Relaxed crystal structures

VSi2 (Cmcm), relaxed in r2SCAN:
{"group": "Cmcm", "cell": {"a": 3.322, "b": 12.542, "c": 3.686}, "sites": [["V", "4c", 0, 0.1025, 0.25], ["Si", "4c", 0, 0.4379, 0.25], ["Si", "4c", 0, 0.7552, 0.25]]}

VSi2 (Cmcm), relaxed in PBEsol:
{"group": "Cmcm", "cell": {"a": 3.365, "b": 12.8, "c": 3.548}, "sites": [["V", "4c", 0, 0.1058, 0.25], ["Si", "4c", 0, 0.4375, 0.25], ["Si", "4c", 0, 0.7535, 0.25]]}
